Relaxed surfaces of Cu2PtAu5 (P4/mmm)

Miller indices refer to the conventional cell with roughly a = 4.0 Å, c = 8.1 Å. A slab's termination, or an adsorbate's site, needn't be the most stable one. Unless it was free, the lattice is the bulk crystal's, which may come from another functional.

A (112) slab (20 Au, 8 Cu and 4 Pt atoms), relaxed in RPBE:
32
Lattice="5.7178 0 0 0 9.9713 0 0 0 21.2845" pbc="T T F"
Au 1.444 0.873 7.03
Au 4.274 0.873 7.03
Au 2.859 3.359 7.092
Au 1.413 5.961 7.084
Au 4.305 5.961 7.084
Cu 0 3.437 7.235
Pt 0 8.38 7.252
Cu 2.859 8.377 7.282
Cu 2.859 1.726 9.413
Au 0 1.752 9.422
Au 1.431 4.294 9.475
Au 4.287 4.294 9.475
Cu 0 6.73 9.469
Pt 2.859 6.738 9.47
Au 1.427 9.227 9.524
Au 4.291 9.227 9.524
Au 1.432 2.518 11.761
Au 4.286 2.518 11.761
Pt 0 5.008 11.814
Cu 2.859 5.015 11.816
Au 1.428 7.452 11.81
Au 4.289 7.452 11.81
Cu 0 0.048 11.871
Au 2.859 0.023 11.862
Cu 0 3.368 14.003
Pt 2.859 3.366 14.032
Cu 2.859 8.309 14.05
Au 1.446 5.785 14.201
Au 4.272 5.785 14.201
Au 0 8.387 14.193
Au 1.415 0.902 14.254
Au 4.303 0.902 14.254

A (112) slab with H added as an adsorbate (40 Au, 16 Cu, 1 H and 8 Pt atoms), relaxed in RPBE with the first 32 atoms held:
65
Lattice="-11.4356 0 0 -5.7178 -9.9713 0 0 0 21.2845" pbc="T T F"
Au -15.71 -9.099 5.78
Au -12.879 -9.099 5.78
Au -9.992 -9.099 5.78
Au -7.162 -9.099 5.78
Au -14.294 -6.612 5.842
Au -8.577 -6.612 5.842
Au -12.848 -4.011 5.834
Au -10.023 -4.011 5.834
Au -7.13 -4.011 5.834
Au -4.305 -4.011 5.834
Cu -11.436 -6.534 5.985
Cu -5.718 -6.534 5.985
Pt -11.436 -1.592 6.002
Cu -8.577 -1.594 6.032
Pt -5.718 -1.592 6.002
Cu -2.859 -1.594 6.032
Cu -14.294 -8.245 8.163
Au -11.436 -8.219 8.172
Cu -8.577 -8.245 8.163
Au -5.718 -8.219 8.172
Au -12.866 -5.678 8.225
Au -10.005 -5.678 8.225
Au -7.148 -5.678 8.225
Au -4.287 -5.678 8.225
Cu -11.436 -3.241 8.219
Pt -8.577 -3.233 8.22
Cu -5.718 -3.241 8.219
Pt -2.859 -3.233 8.22
Au -10.009 -0.744 8.274
Au -7.145 -0.744 8.274
Au -4.291 -0.744 8.274
Au -1.427 -0.744 8.274
Au -10.015 -7.45 10.522
Au -7.142 -7.451 10.521
Au -12.884 -7.425 10.537
Au -4.272 -7.422 10.538
Au -14.296 -9.93 10.615
Cu -11.441 -9.914 10.632
Au -8.578 -9.943 10.614
Cu -5.714 -9.912 10.632
Pt -11.442 -4.964 10.573
Cu -8.578 -4.957 10.574
Pt -5.714 -4.964 10.573
Cu -2.86 -4.953 10.555
Au -12.866 -2.516 10.566
Au -10.007 -2.518 10.565
Au -7.148 -2.517 10.565
Au -4.288 -2.518 10.566
Cu -11.432 -6.608 12.784
Pt -8.58 -6.603 12.792
Cu -5.732 -6.608 12.782
Cu -8.579 -1.663 12.809
Cu -2.861 -1.657 12.816
Pt -14.294 -6.638 12.909
Au -11.445 -1.593 12.95
Au -5.711 -1.595 12.95
Au -15.743 -9.093 13.024
Au -12.852 -9.098 13.025
Au -10.021 -9.068 13.012
Au -7.139 -9.069 13.013
Au -12.885 -4.182 12.954
Au -9.991 -4.184 12.961
Au -7.168 -4.183 12.961
Au -4.274 -4.187 12.954
H -14.273 -6.468 14.464

A (112) slab with S added as an adsorbate (40 Au, 16 Cu, 8 Pt and 1 S atoms), relaxed in RPBE with the first 32 atoms held:
65
Lattice="-11.4356 0 0 -5.7178 -9.9713 0 0 0 21.2845" pbc="T T F"
Au -15.71 -9.099 5.78
Au -12.879 -9.099 5.78
Au -9.992 -9.099 5.78
Au -7.162 -9.099 5.78
Au -14.294 -6.612 5.842
Au -8.577 -6.612 5.842
Au -12.848 -4.011 5.834
Au -10.023 -4.011 5.834
Au -7.13 -4.011 5.834
Au -4.305 -4.011 5.834
Cu -11.436 -6.534 5.985
Cu -5.718 -6.534 5.985
Pt -11.436 -1.592 6.002
Cu -8.577 -1.594 6.032
Pt -5.718 -1.592 6.002
Cu -2.859 -1.594 6.032
Cu -14.294 -8.245 8.163
Au -11.436 -8.219 8.172
Cu -8.577 -8.245 8.163
Au -5.718 -8.219 8.172
Au -12.866 -5.678 8.225
Au -10.005 -5.678 8.225
Au -7.148 -5.678 8.225
Au -4.287 -5.678 8.225
Cu -11.436 -3.241 8.219
Pt -8.577 -3.233 8.22
Cu -5.718 -3.241 8.219
Pt -2.859 -3.233 8.22
Au -10.009 -0.744 8.274
Au -7.145 -0.744 8.274
Au -4.291 -0.744 8.274
Au -1.427 -0.744 8.274
Au -7.155 -7.438 10.5
Au -4.282 -7.401 10.548
Au -14.298 -9.907 10.589
Cu -11.442 -9.887 10.617
Au -8.575 -9.912 10.588
Cu -5.72 -9.885 10.6
Au -12.868 -7.397 10.577
Au -10.027 -7.416 10.552
Pt -5.716 -4.952 10.567
Cu -2.854 -4.954 10.592
Pt -11.449 -4.94 10.588
Cu -8.583 -4.936 10.569
Au -10.018 -2.497 10.55
Au -7.147 -2.507 10.559
Au -4.29 -2.498 10.554
Au -1.451 -2.514 10.592
Pt -8.517 -6.574 12.792
Cu -5.732 -6.581 12.775
Cu -8.561 -1.632 12.801
Cu -2.863 -1.575 12.815
Pt -14.381 -6.635 12.887
Cu -11.251 -6.591 12.903
Au -9.92 -4.113 12.927
Au -4.287 -4.133 12.932
Au -11.411 -1.516 12.935
Au -12.853 -9.155 12.973
Au -15.753 -9.079 12.998
Au -9.99 -9.083 13.006
Au -7.135 -9.033 13.023
Au -7.134 -4.153 12.976
Au -12.857 -3.96 13.034
Au -5.689 -1.593 12.958
S -12.821 -5.968 14.409

A (112) slab with S added as an adsorbate (40 Au, 16 Cu, 8 Pt and 1 S atoms), relaxed in RPBE with the first 32 atoms held:
65
Lattice="-11.4356 0 0 -5.7178 -9.9713 0 0 0 21.2845" pbc="T T F"
Au -15.71 -9.099 5.78
Au -12.879 -9.099 5.78
Au -9.992 -9.099 5.78
Au -7.162 -9.099 5.78
Au -14.294 -6.612 5.842
Au -8.577 -6.612 5.842
Au -12.848 -4.011 5.834
Au -10.023 -4.011 5.834
Au -7.13 -4.011 5.834
Au -4.305 -4.011 5.834
Cu -11.436 -6.534 5.985
Cu -5.718 -6.534 5.985
Pt -11.436 -1.592 6.002
Cu -8.577 -1.594 6.032
Pt -5.718 -1.592 6.002
Cu -2.859 -1.594 6.032
Cu -14.294 -8.245 8.163
Au -11.436 -8.219 8.172
Cu -8.577 -8.245 8.163
Au -5.718 -8.219 8.172
Au -12.866 -5.678 8.225
Au -10.005 -5.678 8.225
Au -7.148 -5.678 8.225
Au -4.287 -5.678 8.225
Cu -11.436 -3.241 8.219
Pt -8.577 -3.233 8.22
Cu -5.718 -3.241 8.219
Pt -2.859 -3.233 8.22
Au -10.009 -0.744 8.274
Au -7.145 -0.744 8.274
Au -4.291 -0.744 8.274
Au -1.427 -0.744 8.274
Au -9.997 -7.46 10.501
Au -7.126 -7.45 10.54
Au -12.873 -7.427 10.534
Au -14.329 -9.935 10.633
Cu -11.453 -9.917 10.612
Au -8.573 -9.944 10.599
Cu -5.693 -9.91 10.642
Au -4.282 -7.428 10.589
Cu -14.285 -4.975 10.58
Pt -11.442 -4.972 10.579
Cu -8.571 -4.956 10.566
Pt -5.718 -4.972 10.593
Au -12.868 -2.524 10.55
Au -10.007 -2.537 10.551
Au -7.138 -2.509 10.552
Au -4.287 -2.526 10.55
Cu -11.407 -6.603 12.765
Pt -8.613 -6.589 12.775
Cu -8.588 -1.676 12.799
Cu -2.847 -1.66 12.814
Pt -14.169 -6.606 12.907
Cu -5.896 -6.567 12.906
Au -7.192 -4.139 12.944
Au -4.247 -4.117 12.943
Au -11.439 -1.643 12.937
Au -12.788 -9.124 12.988
Au -10 -9.07 13.01
Au -7.159 -9.136 12.984
Au -12.858 -4.151 12.96
Au -9.993 -4.183 12.983
Au -5.691 -1.599 12.951
Au -15.691 -9.245 13.156
S -4.348 -7.135 14.433

A (112) slab with S added as an adsorbate (40 Au, 16 Cu, 8 Pt and 1 S atoms), relaxed in RPBE with the first 32 atoms held:
65
Lattice="-11.4356 0 0 -5.7178 -9.9713 0 0 0 21.2845" pbc="T T F"
Au -15.71 -9.099 5.78
Au -12.879 -9.099 5.78
Au -9.992 -9.099 5.78
Au -7.162 -9.099 5.78
Au -14.294 -6.612 5.842
Au -8.577 -6.612 5.842
Au -12.848 -4.011 5.834
Au -10.023 -4.011 5.834
Au -7.13 -4.011 5.834
Au -4.305 -4.011 5.834
Cu -11.436 -6.534 5.985
Cu -5.718 -6.534 5.985
Pt -11.436 -1.592 6.002
Cu -8.577 -1.594 6.032
Pt -5.718 -1.592 6.002
Cu -2.859 -1.594 6.032
Cu -14.294 -8.245 8.163
Au -11.436 -8.219 8.172
Cu -8.577 -8.245 8.163
Au -5.718 -8.219 8.172
Au -12.866 -5.678 8.225
Au -10.005 -5.678 8.225
Au -7.148 -5.678 8.225
Au -4.287 -5.678 8.225
Cu -11.436 -3.241 8.219
Pt -8.577 -3.233 8.22
Cu -5.718 -3.241 8.219
Pt -2.859 -3.233 8.22
Au -10.009 -0.744 8.274
Au -7.145 -0.744 8.274
Au -4.291 -0.744 8.274
Au -1.427 -0.744 8.274
Au -12.866 -7.472 10.505
Au -9.997 -7.457 10.501
Au -7.156 -7.457 10.501
Au -4.287 -7.472 10.505
Au -10.018 -2.545 10.549
Au -7.135 -2.545 10.549
Cu -11.422 -9.942 10.627
Cu -5.731 -9.942 10.627
Pt -11.47 -4.982 10.61
Cu -8.577 -4.974 10.563
Pt -5.684 -4.982 10.61
Cu -2.859 -4.95 10.576
Au -12.874 -2.526 10.596
Au -4.28 -2.526 10.596
Au -8.577 0.001 10.618
Au -2.859 -0.011 10.654
Pt -14.294 -6.627 12.753
Cu -11.419 -6.635 12.765
Pt -8.577 -6.619 12.792
Cu -5.734 -6.635 12.765
Cu -8.577 -1.672 12.813
Au -11.357 -1.55 12.922
Au -5.796 -1.55 12.922
Au -15.727 -9.05 13.018
Au -12.862 -9.05 13.018
Au -10.04 -9.035 13.013
Au -7.113 -9.035 13.013
Au -12.759 -4.24 13.003
Au -9.95 -4.188 12.953
Au -7.203 -4.188 12.953
Au -4.394 -4.24 13.003
Cu -2.859 -1.456 12.988
S -2.859 -3.12 14.491
